Relaxed point defects in BaTe2O6 (Cmcm)

Each is one defect in a periodic cell, named by the atoms that it adds and removes. Nearby atoms may have rearranged, and its site needn't be the most stable one. Unless it was free, the lattice is the bulk crystal's, which may come from another functional.

Sn in place of one Te atom (Ba8O48SnTe15, charge -2), loosely relaxed in r2SCAN:
72
Lattice="2.7991 -6.435 7.3631 2.7991 -6.435 -7.3631 8.3972 6.435 0" pbc="T T T"
O 4.214 -4.984 -6.991
Te 5.555 -5.32 -5.579
Ba 8.424 -2.812 -5.5
O 5.654 -3.494 -5.379
O 11.222 -0.667 -5.444
O 4.129 -5.122 -3.993
O 7.116 -5.086 -3.979
O 9.884 1.318 -3.99
Te 5.597 -0.002 -3.683
Te 11.204 -0.047 -3.683
O 4.321 -1.361 -3.38
O 4.131 -7.828 -3.283
O 7.046 -7.783 -3.342
O 9.878 -1.389 -3.293
O 6.954 -1.337 -3.348
Ba 5.6 -3.604 -1.967
O 2.848 -2.947 -1.988
Ba 8.376 2.835 -1.89
O 5.618 -9.351 -1.788
Te 5.607 -7.52 -1.831
O 2.807 -5.862 -1.84
O 8.428 -5.849 -1.833
Ba 11.246 -3.647 -1.799
O 8.388 -2.931 -1.817
Te 2.738 -1.122 -1.809
Te 8.401 -1.102 -1.824
O 5.571 0.587 -1.836
O 1.394 -1.463 -0.396
O 4.128 -7.785 -0.303
O 7.094 -7.777 -0.323
O 9.725 -7.812 -0.317
O 4.246 -1.358 -0.316
O 6.891 -1.357 -0.338
O 9.88 -1.366 -0.312
Te 8.422 -6.432 0.002
Sn 0.001 -0.001 -0.001
Te 5.571 -0.007 -0.004
Te 11.195 -0.003 -0.002
O 4.113 -5.074 0.309
O 7.102 -5.082 0.332
O 9.748 -5.08 0.312
O 6.901 1.337 0.32
O 9.866 1.347 0.303
O 4.27 1.374 0.314
O 12.598 -4.976 0.39
O 8.425 -7.026 1.833
Te 5.593 -5.336 1.819
Te 11.256 -5.317 1.804
O 5.607 -3.507 1.81
Ba 2.743 -2.785 1.796
O 5.57 -0.592 1.83
O 11.182 -0.576 1.837
Te 8.385 1.081 1.83
O 8.377 2.912 1.787
Ba 5.619 -9.273 1.89
O 11.146 -3.491 1.983
Ba 8.393 -2.836 1.964
O 7.04 -5.102 3.344
O 4.113 -5.047 3.283
O 6.948 1.342 3.341
O 9.861 1.388 3.285
O 9.674 -5.079 3.378
Te 2.792 -6.391 3.68
Te 5.598 -0.004 3.68
O 4.114 -7.755 3.981
O 6.879 -1.355 3.977
O 9.87 -1.317 3.995
O 2.788 -5.77 5.441
O 8.343 -2.946 5.378
Ba 5.568 -3.63 5.495
Te 8.44 -1.121 5.578
O 9.78 -1.451 6.991

Sn in place of one Te atom (Ba8O48SnTe15), loosely relaxed in r2SCAN:
72
Lattice="2.7991 -6.435 7.3631 2.7991 -6.435 -7.3631 8.3972 6.435 0" pbc="T T T"
O 4.11 -5.088 -7.024
Te 5.61 -5.319 -5.521
O 5.575 -3.495 -5.521
Ba 8.41 -2.806 -5.522
O 11.167 -0.604 -5.521
O 4.106 -5.084 -4.022
O 7.073 -5.026 -3.992
O 9.739 -5.038 -3.98
O 9.851 1.326 -3.99
Te 8.398 -6.38 -3.668
Te 5.574 -0.048 -3.694
Te 11.192 -0.007 -3.675
O 4.131 -7.781 -3.372
O 7.068 -7.724 -3.364
O 4.292 -1.423 -3.317
O 6.932 -1.356 -3.348
O 9.886 -1.371 -3.328
O 5.617 -9.369 -1.917
O 5.575 0.617 -1.871
Te 5.599 -7.54 -1.849
O 2.827 -5.859 -1.82
O 8.373 -5.819 -1.809
Ba 5.603 -3.617 -1.825
Ba 11.191 -3.626 -1.847
O 2.816 -2.935 -1.762
O 8.379 -2.912 -1.807
Te 2.802 -1.106 -1.83
Te 8.394 -1.083 -1.834
Ba 8.393 2.81 -1.832
O 4.101 -7.876 -0.357
O 7.078 -7.846 -0.352
O 9.722 -7.797 -0.339
O 9.857 -1.362 -0.321
O 1.327 -1.35 -0.313
O 4.262 -1.284 -0.308
O 6.911 -1.302 -0.339
Te 8.374 -6.481 0.015
Te 11.22 -0.058 0.015
Te 5.599 0.056 -0.011
Te 8.393 6.427 -0.003
O 12.655 -5.104 0.315
O 4.278 1.414 0.317
O 6.947 1.391 0.294
O 4.217 -5.238 0.354
O 7.008 -5.201 0.373
O 9.673 -5.111 0.363
O 9.937 1.326 0.368
Ba 5.579 -9.324 1.842
O 8.393 -7.117 1.842
Te 11.158 -5.367 1.842
Sn 5.597 -4.999 1.842
O 11.185 -3.541 1.843
O 5.594 -3.095 1.844
Ba 2.804 -2.736 1.845
Ba 8.398 -2.747 1.839
O 11.195 -0.694 1.842
O 5.613 -0.45 1.842
Te 8.423 1.104 1.842
O 8.432 2.929 1.839
O 4.195 -5.218 3.317
O 6.985 -5.223 3.324
O 9.659 -5.104 3.31
O 9.922 1.32 3.326
Te 11.217 -0.056 3.668
O 4.111 -7.865 4.032
O 9.864 -1.368 4.011
O 6.92 -1.297 4.016
O 2.828 -5.861 5.504
Ba 5.6 -3.614 5.507
O 8.378 -2.914 5.491
Te 8.393 -1.084 5.517
O 9.88 -1.367 7.018

Sn in place of one Te atom (Ba8O48SnTe15, charge -1, atomic moments summing to 0.8 μB), loosely relaxed in r2SCAN:
72
Lattice="2.7991 -6.435 7.3631 2.7991 -6.435 -7.3631 8.3972 6.435 0" pbc="T T T"
O 4.16 -4.997 -7.004
Te 5.518 -5.302 -5.622
Ba 8.446 -2.805 -5.503
O 5.634 -3.488 -5.42
O 10.902 -0.685 -5.446
O 3.978 -5.103 -4.116
O 7.076 -5.078 -3.931
O 9.716 1.233 -3.922
Te 8.389 -6.403 -3.682
Te 5.624 -0.081 -3.691
Te 11.162 -0.086 -3.694
O 4.182 -7.787 -3.418
O 4.312 -1.396 -3.398
O 7.081 -7.783 -3.303
O 6.985 -1.382 -3.343
O 9.928 -1.462 -3.174
Ba 5.577 -3.618 -1.965
Te 5.606 -7.529 -1.867
O 2.854 -5.864 -1.865
Ba 11.274 -3.664 -1.851
O 2.817 -2.968 -1.947
O 5.698 0.561 -1.865
O 5.601 -9.358 -1.838
O 8.473 -5.839 -1.807
Te 2.733 -1.144 -1.783
Ba 8.369 2.825 -1.797
O 8.376 -2.956 -1.697
Te 8.42 -1.131 -1.746
O 9.718 -7.854 -0.357
O 4.114 -7.808 -0.358
O 4.31 -1.395 -0.384
O 7.062 -7.776 -0.312
O 1.44 -1.431 -0.312
O 6.942 -1.314 -0.224
O 9.875 -1.337 -0.246
Te 8.436 -6.483 0.005
Te 2.831 -6.431 -0.005
Te 5.568 0.003 -0.01
Sn 8.367 6.402 0.003
O 4.196 1.333 0.219
O 4.183 -5.091 0.288
O 9.907 1.357 0.295
O 7.165 -5.104 0.387
O 9.819 -5.148 0.362
O 6.844 1.382 0.359
O 12.562 -4.981 0.464
O 8.393 2.944 1.746
O 8.507 -7.096 1.827
Te 5.624 -5.355 1.843
Ba 2.853 -2.814 1.806
O 5.425 -0.553 1.83
O 11.339 -0.541 1.84
Te 8.405 1.119 1.818
Ba 5.655 -9.209 1.859
Te 11.224 -5.153 1.859
O 5.633 -3.529 1.86
Ba 8.328 -2.796 1.935
O 11.139 -3.35 2.003
O 9.911 1.428 3.221
O 7.116 -5.145 3.333
O 9.734 -5.136 3.302
O 6.938 1.379 3.321
O 4.178 -5.088 3.369
Te 2.789 -6.386 3.689
O 6.89 -1.311 3.909
O 9.805 -1.263 3.897
O 4.04 -7.784 4.089
O 8.341 -2.954 5.287
O 2.627 -5.767 5.455
Ba 5.592 -3.611 5.465
Te 8.442 -1.134 5.514
O 9.786 -1.492 6.921

Sn in place of one Te atom (Ba8O48SnTe15, charge +2), loosely relaxed in r2SCAN:
72
Lattice="2.7991 -6.435 7.3631 2.7991 -6.435 -7.3631 8.3972 6.435 0" pbc="T T T"
O 4.144 -5.079 -7.044
O 11.088 -0.614 -5.566
Te 5.614 -5.316 -5.515
O 5.587 -3.495 -5.504
Ba 8.395 -2.826 -5.41
O 4.071 -5.087 -4.057
O 7.052 -5.036 -3.952
O 9.744 -5.006 -3.989
O 9.834 1.309 -3.967
Te 8.416 -6.326 -3.656
Te 5.569 -0.093 -3.708
Te 11.187 -0.022 -3.686
O 4.166 -7.762 -3.395
O 4.242 -1.453 -3.364
O 7.195 -7.736 -3.303
O 6.906 -1.412 -3.337
O 9.898 -1.39 -3.325
O 5.632 -9.362 -1.918
O 5.446 0.513 -1.875
Te 5.617 -7.541 -1.85
O 2.84 -5.871 -1.821
O 8.511 -5.774 -1.81
Ba 5.568 -3.623 -1.846
Ba 11.181 -3.588 -1.844
O 2.79 -2.947 -1.757
O 8.387 -2.938 -1.805
Te 2.799 -1.125 -1.831
Te 8.373 -1.112 -1.833
Ba 8.555 2.692 -1.819
O 7.19 -7.846 -0.407
O 9.869 -7.73 -0.446
O 1.21 -1.354 -0.366
O 6.871 -1.36 -0.369
O 4.14 -7.855 -0.327
O 9.865 -1.373 -0.326
O 4.2 -1.284 -0.25
Te 5.59 -12.808 -0.016
Te 8.389 -6.427 -0.002
Te 11.215 -0.066 0.02
Te 5.594 0.024 -0.004
O 6.984 1.328 0.23
O 6.981 -5.204 0.326
O 12.65 -5.071 0.304
O 4.192 -5.229 0.387
O 9.671 -5.079 0.381
O 9.935 1.326 0.353
O 4.319 1.401 0.381
Ba 8.394 -2.766 1.724
O 8.493 -7.137 1.788
Sn 5.601 -4.966 1.825
Ba 2.793 -2.748 1.84
Te 8.408 1.111 1.798
O 8.417 2.934 1.789
Ba 5.574 -9.33 1.862
Te 11.149 -5.36 1.89
O 11.17 -3.537 1.89
O 5.628 -3.066 1.898
O 11.099 -0.688 1.88
O 5.733 -0.47 1.884
O 6.995 -5.275 3.26
O 4.198 -5.195 3.306
O 9.897 1.339 3.346
O 9.674 -5.154 3.357
Te 2.811 -6.429 3.679
O 4.026 -7.847 4.055
O 9.755 -1.303 4.139
O 7.093 -1.22 4.11
O 2.83 -5.783 5.502
Ba 5.463 -3.738 5.476
O 8.378 -3.279 5.478
Te 8.396 -1.499 5.513
O 9.729 -1.267 6.897

Sn in place of one Te atom (Ba8O48SnTe15, charge +4), loosely relaxed in r2SCAN:
72
Lattice="2.7991 -6.435 7.3631 2.7991 -6.435 -7.3631 8.3972 6.435 0" pbc="T T T"
O 4.389 -5.335 -6.994
O 11.295 -0.737 -5.573
Te 5.602 -4.921 -5.536
O 5.432 -3.152 -5.515
Ba 8.556 -2.725 -5.538
O 4.274 -5.254 -4.156
O 6.918 -5.071 -4.12
O 9.588 -5.031 -4.096
O 9.985 1.303 -4.076
Te 11.192 -0.104 -3.696
Te 5.57 -0.047 -3.676
O 4.087 -7.875 -3.36
O 7.056 -7.744 -3.362
O 9.804 -1.38 -3.362
O 6.904 -1.352 -3.323
O 4.33 -1.5 -3.042
O 5.643 -9.388 -1.899
O 2.814 -5.937 -1.851
O 8.237 -5.784 -1.873
Ba 11.154 -3.635 -1.856
Ba 8.206 2.682 -1.87
Te 5.558 -7.564 -1.813
Ba 5.8 -3.784 -1.779
Te 2.827 -1.564 -1.82
Te 8.37 -1.095 -1.814
O 5.52 0.71 -1.848
O 2.873 -3.343 -1.715
O 8.378 -2.913 -1.727
O 9.664 -7.799 -0.451
O 1.341 -1.468 -0.536
O 4.042 -7.954 -0.394
O 6.701 -1.344 -0.405
O 6.989 -7.75 -0.281
O 3.905 -1.001 -0.333
O 9.795 -1.29 -0.231
Te 2.847 -6.509 0.029
Te 8.366 -6.456 0
Te 5.551 0.101 -0.022
Te 8.422 6.36 -0.015
O 4.362 -5.361 0.273
O 9.776 -5.167 0.28
O 6.894 1.385 0.311
O 12.804 -5.109 0.368
O 7.129 -5.073 0.451
O 10.054 1.347 0.503
O 4.216 1.52 0.455
Ba 5.403 -9.206 1.717
Te 11.167 -5.371 1.819
Sn 5.601 -4.997 1.828
O 11.194 -3.555 1.847
Ba 8.42 -2.763 1.797
O 5.35 -0.513 1.775
O 8.419 -7.07 1.857
O 11.386 -0.714 1.905
Te 8.438 1.096 1.856
O 8.435 2.912 1.869
O 5.638 -3.102 2.029
Ba 2.785 -2.79 2.001
O 4.079 -5.058 3.252
O 9.615 -5.083 3.298
O 6.806 -5.459 3.407
O 9.807 1.234 3.433
Te 5.566 0.004 3.646
Te 2.857 -6.419 3.704
O 6.965 -1.25 3.932
O 4.462 -7.643 4.067
O 10.11 -1.417 4.137
Ba 5.588 -3.542 5.275
O 8.379 -2.91 5.413
Te 8.385 -1.091 5.496
O 3.017 -5.801 5.559
O 9.887 -1.377 7.015

Sn in place of one Te atom (Ba8O48SnTe15, charge +1, atomic moments summing to 0.8 μB), loosely relaxed in r2SCAN:
72
Lattice="2.7991 -6.435 7.3631 2.7991 -6.435 -7.3631 8.3972 6.435 0" pbc="T T T"
O 4.116 -5.089 -7.029
Te 5.611 -5.325 -5.517
O 5.58 -3.5 -5.528
Ba 8.41 -2.815 -5.489
O 11.159 -0.607 -5.532
O 4.1 -5.083 -4.032
O 9.744 -5.057 -3.976
O 7.072 -5.031 -3.994
O 9.849 1.327 -3.994
Te 8.394 -6.384 -3.671
Te 5.572 -0.035 -3.696
Te 11.19 -0.004 -3.674
O 4.134 -7.774 -3.375
O 7.08 -7.735 -3.356
O 4.272 -1.409 -3.313
O 6.916 -1.353 -3.346
O 9.884 -1.365 -3.328
O 5.614 -9.362 -1.903
Ba 5.625 -3.643 -1.866
O 5.549 0.607 -1.869
Te 5.597 -7.534 -1.849
O 2.831 -5.851 -1.819
O 8.385 -5.816 -1.813
Ba 11.182 -3.602 -1.849
O 2.809 -2.984 -1.773
O 8.382 -2.909 -1.811
Te 2.804 -1.166 -1.823
Te 8.391 -1.08 -1.835
Ba 8.403 2.764 -1.836
O 7.09 -7.829 -0.354
O 4.108 -7.854 -0.349
O 9.736 -7.785 -0.349
O 1.309 -1.353 -0.336
O 4.248 -1.302 -0.301
O 6.897 -1.317 -0.35
O 9.856 -1.344 -0.314
Te 2.826 -6.476 0.016
Te 8.375 -6.462 0.015
Te 13.988 -6.425 -0.007
Te 5.602 0.05 -0.009
O 12.648 -5.1 0.31
O 4.279 1.397 0.321
O 6.953 1.378 0.289
O 4.222 -5.213 0.359
O 7.013 -5.17 0.372
O 9.68 -5.104 0.36
O 9.941 1.339 0.378
Ba 5.58 -9.318 1.819
O 8.385 -7.105 1.839
Te 11.163 -5.366 1.847
Sn 5.601 -5.005 1.838
O 11.19 -3.54 1.844
O 5.599 -3.074 1.848
Ba 8.476 -2.75 1.797
O 5.622 -0.462 1.843
Te 8.415 1.099 1.837
O 8.415 2.925 1.844
Ba 2.728 -2.742 1.881
O 11.208 -0.678 1.854
O 4.2 -5.184 3.318
O 6.975 -5.212 3.325
O 9.657 -5.095 3.312
O 9.913 1.33 3.334
Te 2.826 -6.456 3.671
O 4.119 -7.834 4.049
O 9.881 -1.357 4.032
O 6.929 -1.315 4.018
O 2.838 -5.835 5.505
O 8.384 -2.976 5.492
Te 8.391 -1.16 5.512
Ba 5.572 -3.633 5.554
O 9.874 -1.355 6.989

Sn in place of one Te atom (Ba8O48SnTe15, charge +3, atomic moments summing to 0.8 μB), loosely relaxed in r2SCAN:
72
Lattice="2.7991 -6.435 7.3631 2.7991 -6.435 -7.3631 8.3972 6.435 0" pbc="T T T"
O 4.229 -5.184 -7.039
O 11.308 -0.678 -5.57
Te 5.614 -5.133 -5.524
O 5.5 -3.337 -5.506
Ba 8.478 -2.761 -5.528
O 9.654 -5.035 -4.053
O 9.926 1.306 -4.053
O 4.193 -5.182 -4.046
O 7.01 -5.029 -4.047
Te 8.37 -6.402 -3.705
Te 5.568 -0.05 -3.685
Te 11.193 -0.064 -3.687
O 4.088 -7.853 -3.352
O 7.057 -7.728 -3.365
O 9.818 -1.374 -3.361
O 6.915 -1.349 -3.338
O 4.328 -1.507 -3.054
O 5.64 -9.384 -1.905
Ba 11.154 -3.635 -1.861
O 5.566 0.698 -1.876
Ba 8.218 2.697 -1.888
Te 5.556 -7.559 -1.826
O 2.761 -5.944 -1.825
O 8.268 -5.802 -1.84
Ba 5.796 -3.78 -1.8
Te 2.828 -1.555 -1.818
Te 8.381 -1.091 -1.821
O 2.854 -3.333 -1.71
O 8.38 -2.911 -1.735
O 1.365 -1.408 -0.524
O 4.041 -7.957 -0.398
O 9.686 -7.81 -0.42
O 6.71 -1.332 -0.417
O 3.943 -1.02 -0.355
O 7.009 -7.78 -0.298
O 9.785 -1.295 -0.217
Te 2.844 -6.516 0.038
Te 8.37 -6.472 0.01
Te 0.016 -0.03 -0.019
Te 5.572 0.13 -0.029
O 4.365 -5.374 0.27
O 9.757 -5.167 0.293
O 12.718 -5.113 0.333
O 6.95 1.39 0.279
O 4.268 1.518 0.365
O 7.121 -5.102 0.46
O 10.072 1.35 0.518
Ba 5.495 -9.29 1.695
Te 11.166 -5.367 1.816
Sn 5.593 -4.993 1.83
O 11.188 -3.549 1.848
Ba 8.399 -2.756 1.795
O 5.423 -0.477 1.779
O 8.385 -7.126 1.861
O 11.385 -0.721 1.905
Te 8.434 1.109 1.856
O 8.44 2.927 1.861
O 5.63 -3.094 1.977
Ba 2.781 -2.762 1.999
O 4.078 -5.06 3.251
O 9.582 -5.075 3.265
O 6.794 -5.466 3.411
O 9.816 1.253 3.419
Te 2.845 -6.419 3.692
O 6.949 -1.256 3.963
O 4.452 -7.646 4.071
O 10.084 -1.416 4.109
Ba 5.579 -3.548 5.345
O 8.383 -2.912 5.422
O 2.956 -5.807 5.527
Te 8.391 -1.093 5.502
O 9.911 -1.375 7.009
